Relaxed point defects in CdGa4SeSb4 (Cm)

Each is one defect in a periodic cell, named by the atoms that it adds and removes. Nearby atoms may have rearranged, and its site needn't be the most stable one. Unless it was free, the lattice is the bulk crystal's, which may come from another functional.

One Se vacancy (Cd5Ga20Sb20Se4, charge +2), relaxed in r2SCAN:
49
Lattice="-5.1979 0 9.2662 -7.182 10.8253 -0.0189 -7.182 -10.8253 -0.0189" pbc="T T T"
Cd -7.16 -6.539 0.083
Cd -14.332 -0.003 0.095
Cd -7.166 6.53 0.078
Se -6.437 -4.369 1.613
Se -13.646 -2.155 1.583
Se -13.645 2.164 1.588
Se -6.434 4.381 1.607
Ga -3.944 -4.327 1.807
Ga -11.165 -2.202 1.839
Ga -3.442 0.001 1.841
Ga -11.161 2.2 1.838
Ga -3.938 4.326 1.793
Sb -10.384 -8.621 3.178
Sb -10.414 -4.356 3.155
Sb -10.524 0 3.17
Sb -10.413 4.355 3.154
Sb -10.379 8.623 3.181
Ga -7.815 -4.357 3.703
Ga -14.935 -2.181 3.716
Ga -14.943 2.187 3.717
Ga -7.811 4.366 3.694
Ga -8.087 -0.002 4.084
Sb -7.085 2.204 5.036
Sb -14.274 -4.337 5.069
Sb -7.1 -2.206 5.06
Sb -14.319 0 5.068
Sb -14.275 4.335 5.073
Ga -11.653 -8.685 5.517
Ga -11.657 -4.351 5.489
Ga -11.656 4.338 5.488
Ga -11.662 8.681 5.512
Ga -11.724 -0.003 5.556
Sb -11.078 -6.507 6.873
Sb -11.021 -2.184 6.853
Sb -3.892 -0.007 6.921
Sb -11.017 2.17 6.855
Sb -11.082 6.494 6.871
Ga -8.517 -6.51 7.344
Ga -15.682 0.004 7.338
Ga -8.451 2.228 7.346
Ga -8.519 6.516 7.34
Ga -8.462 -2.226 7.377
Sb -7.883 0.002 8.674
Sb -7.906 -4.375 8.779
Sb -15.178 -2.152 8.77
Sb -15.172 2.154 8.769
Sb -7.897 4.371 8.762
Cd -12.507 -2.605 9.113
Cd -12.5 2.597 9.114

One Se vacancy (Cd5Ga20Sb20Se4, charge -2), loosely relaxed in r2SCAN:
49
Lattice="-5.1979 0 9.2662 -7.182 10.8253 -0.0189 -7.182 -10.8253 -0.0189" pbc="T T T"
Cd -7.203 -6.487 0.043
Cd -14.344 -0.009 0.058
Cd -7.207 6.453 0.059
Cd -6.733 -1.695 0.466
Cd -7.255 1.75 0.594
Se -6.421 -4.312 1.534
Se -13.591 -2.185 1.543
Ga -4.485 -0.364 1.529
Se -13.703 2.183 1.571
Se -6.483 4.323 1.607
Ga -11.087 -2.162 1.828
Ga -11.192 2.114 1.814
Ga -11.094 6.465 1.839
Ga -3.979 4.261 1.885
Ga -7.714 0.395 2.995
Sb -3.422 1.927 3.035
Sb -10.36 8.681 3.113
Sb -10.387 -4.353 3.193
Sb -10.437 0.011 3.219
Sb -10.405 4.271 3.201
Ga -7.928 -8.686 3.678
Ga -7.724 -4.268 3.683
Ga -14.935 -2.162 3.68
Ga -7.761 4.336 3.761
Sb -7.12 -1.92 4.77
Sb -14.31 4.334 5.031
Sb -14.265 -4.305 5.091
Sb -14.299 0.019 5.056
Sb -7.149 2.122 5.058
Ga -4.532 -2.165 5.437
Ga -4.504 2.103 5.47
Ga -11.646 -4.337 5.552
Ga -11.675 0.019 5.581
Ga -11.658 4.259 5.603
Sb -11.045 -6.555 6.859
Sb -11.038 6.539 6.884
Sb -11.048 10.776 6.886
Sb -11.074 -2.148 6.974
Sb -11.153 2.107 7.137
Ga -8.44 -2.051 7.175
Ga -8.47 -6.482 7.373
Ga -15.609 -4.247 7.411
Ga -15.645 -0.029 7.38
Ga -8.522 2.132 7.371
Sb -7.938 -4.261 8.721
Sb -7.892 -0.019 8.781
Sb -15.094 2.168 8.779
Sb -7.958 4.337 8.789
Sb -14.831 -2.092 8.872

One Se vacancy (Cd5Ga20Sb20Se4, charge -1, atomic moments summing to 0.5 μB), relaxed in r2SCAN:
49
Lattice="-5.1979 0 9.2662 -7.182 10.8253 -0.0189 -7.182 -10.8253 -0.0189" pbc="T T T"
Cd -7.198 -6.448 0.044
Cd -14.316 -0.009 0.081
Cd -7.202 6.417 0.059
Cd -6.799 -1.582 0.461
Cd -7.203 1.61 0.603
Se -6.454 -4.221 1.513
Se -13.612 -2.199 1.535
Ga -4.335 -0.189 1.559
Se -13.686 2.201 1.558
Se -6.491 4.238 1.576
Ga -3.954 -4.34 1.844
Ga -11.101 -2.169 1.815
Ga -11.181 2.137 1.815
Ga -3.989 4.282 1.858
Sb -3.221 -2.124 3.116
Sb -3.369 1.998 3.061
Sb -10.407 -4.348 3.194
Sb -10.475 0.004 3.207
Ga -7.76 0.203 3.171
Sb -10.418 4.298 3.188
Ga -7.882 -8.666 3.682
Ga -7.746 -4.282 3.667
Ga -14.953 -2.152 3.665
Ga -7.773 4.335 3.72
Sb -7.128 -1.984 4.841
Sb -14.31 0.017 5.047
Sb -7.145 2.124 5.016
Sb -14.296 4.345 5.029
Sb -14.271 -4.312 5.064
Ga -4.521 -2.162 5.451
Ga -4.509 2.114 5.478
Ga -11.654 -4.341 5.566
Ga -11.685 0.015 5.587
Ga -11.653 4.27 5.595
Sb -11.029 -6.559 6.872
Sb -11.036 6.538 6.883
Sb -11.058 10.788 6.889
Sb -11.088 -2.14 6.997
Sb -11.153 2.105 7.112
Ga -8.462 -2.089 7.225
Ga -8.526 2.137 7.335
Ga -15.611 -4.263 7.383
Ga -15.647 -0.03 7.379
Ga -15.626 4.323 7.36
Sb -7.935 -4.284 8.738
Sb -7.862 -0.005 8.733
Sb -14.856 -2.107 8.847
Sb -15.051 2.137 8.795
Sb -7.947 4.335 8.77

One Se vacancy (Cd5Ga20Sb20Se4, charge -3, atomic moments summing to 0.5 μB), loosely relaxed in r2SCAN:
49
Lattice="-5.1979 0 9.2662 -7.182 10.8253 -0.0189 -7.182 -10.8253 -0.0189" pbc="T T T"
Cd -7.212 -6.483 0.045
Cd -14.339 -0.002 0.053
Cd -7.21 6.47 0.052
Cd -6.794 -1.676 0.535
Cd -7.067 1.693 0.609
Ga -4.576 -0.207 1.46
Se -6.447 -4.316 1.556
Se -13.619 -2.177 1.553
Se -13.679 2.189 1.568
Se -6.465 4.354 1.597
Ga -11.109 -2.135 1.835
Ga -11.156 2.112 1.808
Ga -3.932 -4.334 1.871
Ga -3.977 4.293 1.885
Ga -7.653 0.191 2.924
Sb -3.403 1.966 3.035
Sb -3.241 -2.067 3.089
Sb -10.392 -4.329 3.201
Sb -10.433 0.009 3.232
Sb -10.395 4.291 3.186
Ga -7.914 -8.689 3.682
Ga -7.732 -4.275 3.717
Ga -14.999 -2.171 3.68
Ga -7.747 4.315 3.75
Sb -7.139 -1.954 4.858
Sb -7.153 2.059 4.986
Sb -14.304 4.321 5.041
Sb -14.27 -4.312 5.088
Sb -14.312 0.002 5.061
Ga -4.53 -2.16 5.435
Ga -4.524 2.113 5.458
Ga -11.646 -4.317 5.572
Ga -11.689 0.008 5.574
Ga -11.639 4.253 5.577
Sb -11.05 -6.555 6.86
Sb -11.04 6.537 6.871
Sb -11.039 10.793 6.88
Sb -11.096 -2.136 7.024
Sb -11.144 2.115 7.099
Ga -8.444 -2.089 7.228
Ga -8.507 2.118 7.316
Ga -15.614 -4.255 7.408
Ga -15.642 -0.005 7.391
Ga -15.648 4.308 7.371
Sb -7.953 -4.287 8.745
Sb -7.885 -0.001 8.775
Sb -14.993 2.157 8.798
Sb -7.964 4.327 8.776
Sb -14.866 -2.095 8.871

One Sb vacancy (Cd5Ga20Sb19Se5, charge -3), loosely relaxed in r2SCAN:
49
Lattice="-5.1979 0 9.2662 -7.182 10.8253 -0.0189 -7.182 -10.8253 -0.0189" pbc="T T T"
Cd -7.211 -6.56 0.016
Cd -7.387 -2.205 -0.011
Cd -7.186 2.16 0.005
Cd -7.186 6.549 0.129
Cd -7.156 10.634 0.104
Se -6.496 -4.367 1.532
Se -6.416 -0.023 1.499
Se -13.647 2.109 1.504
Se -6.444 4.308 1.594
Se -13.61 -2.221 1.652
Ga -4.005 -4.392 1.786
Ga -3.946 -0.032 1.791
Ga -11.114 1.952 1.788
Ga -11.089 -6.42 1.877
Sb -10.458 -4.073 2.965
Sb -10.413 4.239 3.088
Sb -3.308 -2.224 3.169
Ga -10.309 0.125 3.203
Sb -3.222 2.144 3.164
Ga -7.888 -0.113 3.545
Ga -7.861 8.594 3.623
Ga -7.904 -4.401 3.661
Ga -14.941 2.09 3.659
Ga -7.804 4.292 3.734
Sb -7.141 -2.223 5.024
Sb -14.292 -0.1 5.007
Sb -7.137 2.057 5.018
Sb -14.26 4.288 4.999
Sb -14.33 -4.338 5.098
Ga -11.641 -4.369 5.349
Ga -11.619 -0.188 5.254
Ga -4.498 2.078 5.513
Ga -11.618 4.272 5.47
Ga -11.72 8.591 5.525
Sb -11.075 -6.532 6.81
Sb -11.08 2.025 6.77
Sb -11.132 -2.242 6.867
Sb -11.035 6.436 6.909
Sb -11.02 10.749 6.886
Ga -8.485 -6.547 7.296
Ga -8.55 -2.205 7.314
Ga -8.515 2.114 7.311
Ga -15.583 -0.153 7.353
Ga -15.638 -4.221 7.481
Sb -7.928 -4.373 8.736
Sb -7.9 -0.051 8.736
Sb -15.121 2.12 8.694
Sb -7.973 4.292 8.766
Sb -15.344 -2.108 9.137

One Sb vacancy (Cd5Ga20Sb19Se5, charge +1), loosely relaxed in r2SCAN:
49
Lattice="-5.1979 0 9.2662 -7.182 10.8253 -0.0189 -7.182 -10.8253 -0.0189" pbc="T T T"
Cd -7.122 -6.494 0.045
Cd -7.172 6.492 0.083
Cd -7.262 -2.14 0.193
Cd -13.881 0.014 0.152
Cd -7.208 2.088 0.191
Ga -3.738 -0.114 1.086
Se -6.469 -4.332 1.618
Se -13.673 -2.18 1.624
Se -6.409 -0.031 1.615
Se -13.642 2.211 1.621
Se -6.443 4.335 1.576
Ga -11.159 -2.2 1.844
Ga -11.126 2.192 1.851
Ga -3.955 4.262 1.916
Ga -3.977 -4.274 1.955
Sb -3.238 1.977 3.017
Sb -3.269 -2.017 3.123
Sb -10.411 -4.352 3.197
Sb -10.429 -0.011 3.161
Sb -10.404 4.347 3.203
Ga -7.879 -8.666 3.742
Ga -7.796 -4.347 3.733
Ga -7.806 -0.011 3.665
Ga -7.773 4.377 3.684
Ga -7.88 8.675 3.764
Sb -7.077 2.166 4.997
Sb -14.282 -4.305 5.069
Sb -7.122 -2.141 5.1
Sb -14.314 0.007 5.09
Sb -14.302 4.313 5.077
Ga -11.621 -8.662 5.375
Ga -11.653 -4.319 5.537
Ga -11.682 -0.007 5.496
Ga -11.675 4.31 5.538
Ga -11.673 8.639 5.472
Sb -11.036 -6.521 6.837
Sb -3.924 0.007 6.846
Sb -11.083 6.497 6.887
Sb -11.132 -2.125 6.974
Sb -11.121 2.12 6.95
Ga -8.576 2.581 7.124
Ga -8.592 -2.425 7.28
Ga -8.484 -6.494 7.373
Ga -15.7 0.019 7.371
Ga -8.504 6.517 7.355
Sb -15.071 -6.425 8.843
Sb -15.154 -2.16 8.778
Sb -15.11 2.174 8.789
Sb -7.935 -4.355 8.887

One Sb vacancy (Cd5Ga20Sb19Se5, charge -1), loosely relaxed in r2SCAN:
49
Lattice="-5.1979 0 9.2662 -7.182 10.8253 -0.0189 -7.182 -10.8253 -0.0189" pbc="T T T"
Cd -7.109 -6.54 0.122
Cd -7.196 -2.116 0.135
Cd -7.121 2.102 0.066
Cd -7.088 6.617 0.138
Se -13.675 -1.989 1.527
Se -13.628 2.096 1.527
Se -6.386 4.364 1.511
Se -6.425 -4.306 1.619
Ga -3.633 -0.164 1.567
Se -6.29 -0.011 1.58
Ga -11.223 -2.157 1.829
Ga -11.177 2.178 1.848
Ga -3.882 4.288 1.811
Ga -11.104 6.507 1.904
Sb -3.126 2.087 3.101
Sb -10.39 -4.328 3.163
Sb -10.418 -0.003 3.18
Sb -10.363 4.325 3.202
Sb -10.349 8.665 3.245
Ga -14.887 2.172 3.647
Ga -7.701 4.394 3.626
Ga -7.77 -4.353 3.735
Ga -14.885 -2.135 3.674
Ga -7.744 0.037 3.677
Sb -7.047 2.25 4.957
Sb -14.225 -4.293 5.063
Sb -7.087 -2.136 5.1
Sb -14.353 0.026 5.148
Sb -14.225 4.322 5.09
Ga -11.588 -4.366 5.534
Ga -4.439 2.035 5.464
Ga -11.681 0.03 5.557
Ga -11.578 4.302 5.576
Ga -11.641 8.713 5.571
Sb -11.008 -6.556 6.867
Sb -10.884 2.127 6.937
Sb -11.024 6.508 6.913
Sb -11.027 -2.135 6.951
Sb -4.19 -0.001 7.155
Ga -8.246 2.109 7.342
Ga -15.621 -4.287 7.358
Ga -8.462 -2.27 7.403
Ga -15.872 0.029 7.429
Ga -15.631 4.301 7.356
Cd -7.21 0.046 8.505
Sb -7.84 4.355 8.749
Sb -15.118 -2.118 8.798
Sb -15.076 2.153 8.812
Sb -7.867 -4.358 8.86

One Sb vacancy (Cd5Ga20Sb19Se5, charge -2, atomic moments summing to 0.5 μB), relaxed in r2SCAN:
49
Lattice="-5.1979 0 9.2662 -7.182 10.8253 -0.0189 -7.182 -10.8253 -0.0189" pbc="T T T"
Cd -7.213 -6.543 0.011
Cd -7.273 -2.206 0.044
Cd -7.193 2.148 0.03
Cd -7.185 6.535 0.113
Cd -7.183 10.652 0.094
Se -6.48 -4.38 1.545
Se -6.445 -0.016 1.541
Se -13.678 2.115 1.497
Se -13.595 -2.209 1.6
Se -6.45 4.311 1.585
Ga -3.99 -4.405 1.797
Ga -3.957 -0.027 1.804
Ga -11.16 1.94 1.79
Ga -11.103 -6.398 1.865
Sb -10.461 -4.049 2.96
Sb -10.417 4.218 3.086
Sb -3.288 -2.222 3.157
Ga -10.342 0.138 3.238
Sb -3.237 2.163 3.154
Ga -7.899 -0.114 3.618
Ga -7.828 8.582 3.591
Ga -7.904 -4.395 3.665
Ga -14.962 2.097 3.652
Ga -7.805 4.28 3.717
Sb -7.132 -2.23 5.048
Sb -14.312 -0.104 4.99
Sb -7.143 2.065 5.039
Sb -14.275 4.286 4.994
Sb -14.326 -4.354 5.068
Ga -11.636 -4.37 5.349
Ga -11.649 -0.164 5.323
Ga -4.488 2.086 5.505
Ga -11.631 4.274 5.454
Ga -11.679 8.59 5.516
Sb -11.076 -6.53 6.808
Sb -11.096 2.045 6.783
Sb -11.127 -2.241 6.858
Sb -11.036 6.429 6.896
Sb -11.04 10.757 6.884
Ga -8.487 -6.557 7.291
Ga -8.519 -2.215 7.336
Ga -8.524 2.127 7.323
Ga -15.627 -4.254 7.435
Ga -15.585 -0.142 7.351
Sb -7.932 -4.393 8.741
Sb -7.929 -0.045 8.739
Sb -15.131 2.112 8.707
Sb -7.969 4.296 8.767
Sb -15.238 -2.146 9.04

One Cd vacancy (Cd4Ga20Sb20Se5, charge -2), relaxed in r2SCAN:
49
Lattice="-5.1979 0 9.2662 -7.182 10.8253 -0.0189 -7.182 -10.8253 -0.0189" pbc="T T T"
Cd -7.163 -6.582 0.114
Cd -7.2 -2.161 0.067
Cd -7.206 2.148 0.064
Cd -7.167 6.568 0.116
Se -13.673 -2.047 1.493
Se -13.648 2.082 1.525
Se -6.457 -4.333 1.573
Se -6.45 0.005 1.576
Se -6.458 4.338 1.575
Ga -3.895 -0.001 1.701
Ga -3.946 -4.305 1.842
Ga -11.233 -2.173 1.808
Ga -11.213 2.182 1.817
Ga -3.945 4.306 1.843
Sb -10.423 -4.326 3.161
Sb -3.221 -2.132 3.181
Sb -10.453 0 3.16
Sb -3.213 2.131 3.177
Sb -10.411 4.335 3.165
Ga -14.93 -2.156 3.61
Ga -14.926 2.172 3.627
Ga -7.788 -4.326 3.705
Ga -7.813 -0.001 3.697
Ga -7.778 4.332 3.715
Sb -14.288 -4.31 5.051
Sb -7.098 -2.165 5.061
Sb -14.35 0 5.062
Sb -7.098 2.156 5.065
Sb -14.292 4.319 5.057
Ga -11.636 -8.776 5.527
Ga -11.659 -4.342 5.528
Ga -11.717 -0.006 5.519
Ga -11.657 4.329 5.526
Ga -11.64 8.754 5.529
Sb -11.077 -6.54 6.877
Sb -11.027 -2.16 6.898
Sb -11.029 2.143 6.895
Sb -11.075 6.519 6.881
Sb -4.089 -0.015 7.155
Ga -15.834 0 7.326
Ga -8.503 -6.491 7.375
Ga -8.443 -2.067 7.393
Ga -8.443 2.062 7.403
Ga -8.498 6.497 7.376
Sb -7.922 -4.308 8.771
Sb -15.13 -2.146 8.769
Sb -7.578 -0.011 8.816
Sb -15.136 2.149 8.765
Sb -7.916 4.305 8.772

One Ga vacancy (Cd5Ga19Sb20Se5, charge -3), relaxed in r2SCAN:
49
Lattice="-5.1979 0 9.2662 -7.182 10.8253 -0.0189 -7.182 -10.8253 -0.0189" pbc="T T T"
Cd -14.362 -0.007 0.033
Cd -7.2 -6.462 0.08
Cd -7.131 -2.058 0.124
Cd -7.122 2.026 0.11
Cd -7.2 6.438 0.073
Se -6.463 -4.308 1.612
Se -13.688 -2.182 1.559
Se -13.676 2.187 1.562
Se -6.467 4.308 1.611
Se -6.417 -0.008 1.671
Ga -4.003 -0.001 1.738
Ga -3.958 -4.341 1.864
Ga -11.177 -2.062 1.882
Ga -11.162 2.036 1.897
Ga -3.967 4.336 1.869
Sb -10.405 -4.297 3.162
Sb -3.267 -2.138 3.195
Sb -10.169 -0.025 3.195
Sb -3.268 2.136 3.197
Sb -10.391 4.287 3.161
Ga -15.007 -2.164 3.705
Ga -15.008 2.173 3.697
Ga -7.761 -4.206 3.811
Ga -7.752 4.212 3.822
Sb -7.221 -1.864 4.909
Sb -7.189 1.88 4.93
Sb -14.297 -4.34 5.057
Sb -14.285 0.004 5.062
Sb -14.302 4.347 5.055
Ga -11.626 -0.003 5.398
Ga -11.662 -4.312 5.52
Ga -4.651 -2.16 5.514
Ga -4.628 2.174 5.528
Ga -11.665 4.308 5.51
Sb -11.06 -6.51 6.884
Sb -11.056 -2.14 6.892
Sb -3.872 -0.003 6.878
Sb -11.04 2.135 6.881
Sb -11.074 6.511 6.87
Ga -8.431 -2.159 7.253
Ga -8.415 2.197 7.255
Ga -8.48 -6.508 7.391
Ga -15.665 0.007 7.361
Ga -8.493 6.526 7.381
Sb -7.903 0.012 8.725
Sb -7.95 -4.305 8.781
Sb -15.097 -2.155 8.813
Sb -15.09 2.157 8.817
Sb -7.948 4.333 8.793

One interstitial Se atom (Cd5Ga20Sb20Se6, charge -2), loosely relaxed in r2SCAN:
51
Lattice="-5.1979 0 9.2662 -7.182 10.8253 -0.0189 -7.182 -10.8253 -0.0189" pbc="T T T"
Cd -7.201 -6.391 0.083
Cd -7.186 -2.282 0.058
Se -13.649 2.343 1.547
Se -6.618 3.692 1.476
Se -6.349 -4.321 1.646
Se -6.413 -0.199 1.63
Ga -11.217 -2.32 1.724
Ga -4.175 4.696 1.706
Se -5.649 6.679 1.675
Ga -11.051 6.503 1.825
Ga -3.926 0.067 1.882
Ga -11.164 2.144 1.858
Se -13.447 -1.036 2.04
Sb -10.454 -8.463 3.048
Sb -10.344 -0.076 3.087
Sb -10.395 4.297 3.15
Sb -10.049 -4.295 3.212
Sb -10.354 8.693 3.158
Ga -7.768 4.24 3.586
Ga -7.833 -8.632 3.672
Ga -14.925 -2.058 3.679
Ga -7.773 0.027 3.736
Ga -7.556 -4.321 3.853
Sb -14.185 -4.347 4.844
Sb -7.021 -2.115 5.133
Sb -14.317 0.068 5.139
Sb -7.08 2.173 5.105
Sb -14.23 4.275 5.103
Ga -11.626 -8.641 5.43
Ga -11.548 -4.333 5.399
Ga -11.64 -0.019 5.413
Ga -11.62 4.262 5.483
Ga -11.609 8.654 5.51
Sb -11.03 -10.809 6.828
Sb -10.994 6.431 6.791
Sb -11.095 -6.491 6.864
Sb -11.065 -2.182 6.856
Sb -11.022 2.09 6.853
Ga -8.384 6.479 7.185
Ga -8.531 -6.519 7.344
Ga -8.49 -2.158 7.353
Ga -15.678 0.015 7.392
Ga -8.467 2.181 7.39
Sb -7.938 -4.358 8.738
Sb -15.095 -2.21 8.702
Sb -7.963 -0.001 8.787
Sb -15.194 2.156 8.782
Sb -7.933 4.387 8.765
Cd -12.468 5.895 9.093
Cd -12.434 -10.699 9.215
Cd -12.504 1.678 9.183

One interstitial Sb atom (Cd5Ga20Sb21Se5, charge +1), loosely relaxed in r2SCAN:
51
Lattice="-5.1979 0 9.2662 -7.182 10.8253 -0.0189 -7.182 -10.8253 -0.0189" pbc="T T T"
Cd -7.214 -2.175 0.005
Cd -7.205 6.341 0.014
Cd -7.242 -6.523 0.073
Cd -14.368 0.002 0.057
Cd -6.687 2.176 1.114
Se -6.481 -4.316 1.52
Se -13.668 -2.209 1.477
Se -13.582 2.179 1.516
Ga -4 -4.281 1.718
Ga -11.057 2.164 1.718
Ga -11.193 -2.164 1.758
Se -6.362 -0.249 1.787
Ga -10.982 -6.426 1.927
Ga -3.856 -0.03 1.886
Se -6.246 4.686 1.995
Sb -10.33 4.386 2.961
Sb -10.399 -0.022 3.071
Sb -10.405 8.61 3.149
Sb -10.382 -8.66 3.188
Sb -10.349 -4.229 3.177
Ga -14.935 2.187 3.63
Ga -7.805 8.629 3.6
Ga -7.758 -4.274 3.661
Ga -7.839 -0.06 3.813
Ga -7.822 4.407 3.886
Sb -14.321 -0.037 4.919
Sb -7.128 -6.46 4.986
Sb -14.344 -4.228 5.115
Sb -7.091 -2.198 5.11
Sb -7.193 2.145 5.116
Ga -11.63 4.391 5.25
Ga -11.736 -4.264 5.437
Ga -11.733 -0.122 5.354
Ga -4.552 2.149 5.505
Ga -11.668 8.63 5.486
Sb -11.064 2.131 6.517
Sb -11.283 -6.44 6.799
Sb -11.046 6.455 6.824
Sb -11.062 -2.156 6.853
Sb -3.939 -0.03 6.868
Ga -8.735 -6.383 7.163
Ga -15.724 -0.135 7.159
Ga -8.496 -2.151 7.345
Ga -8.568 2.161 7.433
Ga -8.507 6.526 7.4
Sb -12.941 3.286 8.217
Sb -15.465 2.144 8.433
Sb -7.97 -4.337 8.695
Sb -15.129 -2.144 8.743
Sb -7.937 -0.007 8.792
Sb -7.989 4.337 8.804

One interstitial Sb atom (Cd5Ga20Sb21Se5, charge +3), relaxed in r2SCAN:
51
Lattice="-5.1979 0 9.2662 -7.182 10.8253 -0.0189 -7.182 -10.8253 -0.0189" pbc="T T T"
Cd -7.212 -2.278 0.071
Cd -14.387 0.04 0.06
Cd -7.186 -6.512 0.156
Cd -7.155 1.852 0.173
Cd -7.137 6.759 0.187
Se -6.472 4.313 1.513
Se -6.442 -4.363 1.615
Se -13.61 -2.039 1.64
Se -6.433 -0.159 1.634
Se -13.618 2.168 1.579
Ga -3.968 -4.31 1.837
Ga -11.106 -2.195 1.817
Ga -3.939 -0.007 1.84
Ga -3.983 4.313 1.812
Ga -11.154 2.11 1.858
Sb -10.31 4.32 3.006
Sb -10.422 -4.37 3.157
Sb -10.401 -0.039 3.167
Sb -3.248 2.166 3.171
Sb -10.41 8.65 3.164
Ga -7.807 -4.275 3.707
Ga -15.002 -2.186 3.707
Ga -7.81 -0.012 3.715
Ga -14.987 2.079 3.669
Ga -7.731 4.312 3.682
Sb -14.293 -4.346 5.017
Sb -7.121 2.138 5.039
Sb -14.318 4.309 5.003
Sb -7.111 -2.151 5.071
Sb -14.315 -0.045 5.059
Ga -11.525 4.327 5.302
Ga -11.69 -4.306 5.471
Ga -4.51 -2.135 5.499
Ga -11.716 -0.086 5.477
Ga -4.516 2.105 5.492
Sb -11.014 2.115 6.824
Sb -11.28 -6.515 6.855
Sb -11.074 -2.203 6.905
Sb -3.894 -0.012 6.924
Sb -11.015 6.509 6.851
Ga -8.765 -6.502 7.342
Ga -8.497 -2.106 7.308
Ga -15.69 -0.062 7.308
Ga -15.599 -4.375 7.351
Ga -8.418 2.183 7.379
Sb -13.034 4.283 7.783
Sb -7.964 -4.298 8.743
Sb -15.182 2.117 8.742
Sb -15.117 -2.188 8.752
Sb -7.931 -0.002 8.785
Sb -7.899 4.316 8.807

One interstitial Sb atom (Cd5Ga20Sb21Se5, charge -1), loosely relaxed in r2SCAN:
51
Lattice="-5.1979 0 9.2662 -7.182 10.8253 -0.0189 -7.182 -10.8253 -0.0189" pbc="T T T"
Cd -7.069 -7.042 0.013
Cd -7.235 -1.809 -0.012
Cd -7.287 2.265 0.008
Cd -7.271 10.652 0.023
Cd -7.179 6.471 0.061
Sb -7.642 -4.635 1.105
Se -13.647 -2.213 1.589
Se -6.471 0.259 1.612
Se -6.542 4.348 1.59
Se -13.631 1.845 1.657
Ga -10.792 6.603 1.742
Ga -3.965 -0.035 1.806
Ga -11.151 2.128 1.821
Se -5.683 -3.128 1.936
Ga -11.163 -2.211 1.856
Ga -4.044 4.357 1.856
Sb -3.246 2.152 3.112
Sb -10.489 4.355 3.106
Sb -10.417 -0.017 3.173
Sb -10.199 8.742 3.211
Sb -10.737 -4.363 3.355
Ga -8.129 -4.473 3.649
Ga -7.807 -0.005 3.715
Ga -15.015 2.131 3.728
Ga -7.89 4.315 3.705
Ga -14.843 -2.089 3.78
Sb -7.171 -2.281 4.923
Sb -7.172 -6.502 5.052
Sb -7.181 2.17 5.085
Sb -7.274 6.48 5.124
Sb -14.273 0.036 5.156
Ga -4.539 -2.208 5.429
Ga -4.547 2.137 5.409
Ga -11.655 0.016 5.516
Ga -11.726 4.372 5.468
Ga -11.918 -4.37 5.679
Sb -11.105 -6.602 6.831
Sb -4.026 -0.024 6.824
Sb -11.102 -2.168 6.874
Sb -11.104 2.204 6.854
Sb -11.103 6.512 6.873
Ga -8.499 -2.191 7.234
Ga -8.534 -6.543 7.33
Ga -15.846 -0.025 7.326
Ga -8.554 2.171 7.383
Ga -8.566 6.493 7.431
Sb -7.865 -4.354 8.642
Sb -8.003 -0.055 8.72
Sb -15.211 2.126 8.734
Sb -15.176 -2.11 8.765
Sb -7.962 4.306 8.816

One interstitial Sb atom (Cd5Ga20Sb21Se5, charge -3), loosely relaxed in r2SCAN:
51
Lattice="-5.1979 0 9.2662 -7.182 10.8253 -0.0189 -7.182 -10.8253 -0.0189" pbc="T T T"
Sb -2.411 -2.984 0.014
Cd -7.054 -6.59 0.079
Cd -7.066 -2.059 0.076
Cd -7.087 6.446 0.097
Cd -0.203 -0.036 0.168
Se -6.296 -4.316 1.392
Se -13.521 -2.161 1.629
Se -6.493 0.159 1.562
Se -13.663 2.065 1.615
Se -6.307 4.296 1.665
Ga -3.922 0.066 1.809
Ga -11.134 1.997 1.81
Ga -10.988 6.532 1.808
Ga -11.044 -6.498 1.948
Ga -11.066 -2.227 1.928
Sb -10.386 4.244 3.1
Sb -10.356 -0.055 3.243
Sb -10.412 -8.698 3.269
Sb -10.327 -4.367 3.295
Sb -3.246 -2.084 3.303
Ga -7.62 -4.364 3.497
Ga -14.964 -2.165 3.695
Ga -7.735 0.02 3.719
Ga -14.977 2.068 3.719
Ga -7.766 4.283 3.692
Sb -14.174 4.284 4.829
Sb -7.069 -2.228 4.947
Sb -14.236 -0.072 5.108
Sb -7.188 6.459 5.076
Sb -7.133 2.167 5.169
Ga -11.59 4.242 5.468
Ga -11.687 -8.751 5.602
Ga -11.781 -4.425 5.573
Ga -11.592 -0.031 5.578
Ga -11.692 8.632 5.58
Ga -8.505 -5.65 6.779
Sb -10.965 -6.589 6.888
Ga -8.592 -3.228 6.851
Sb -11.023 -2.255 6.871
Sb -11.053 6.423 6.89
Sb -11.092 2.158 6.985
Sb -11.133 10.722 7.008
Ga -15.707 -0.253 7.338
Ga -8.489 6.472 7.416
Ga -8.512 2.291 7.491
Sb -15.632 2.013 8.581
Sb -8.077 0.024 8.677
Sb -15.008 -6.436 8.864
Sb -15.024 -2.266 8.864
Sb -14.616 4.717 9.073
Cd -12.818 2.263 9.2
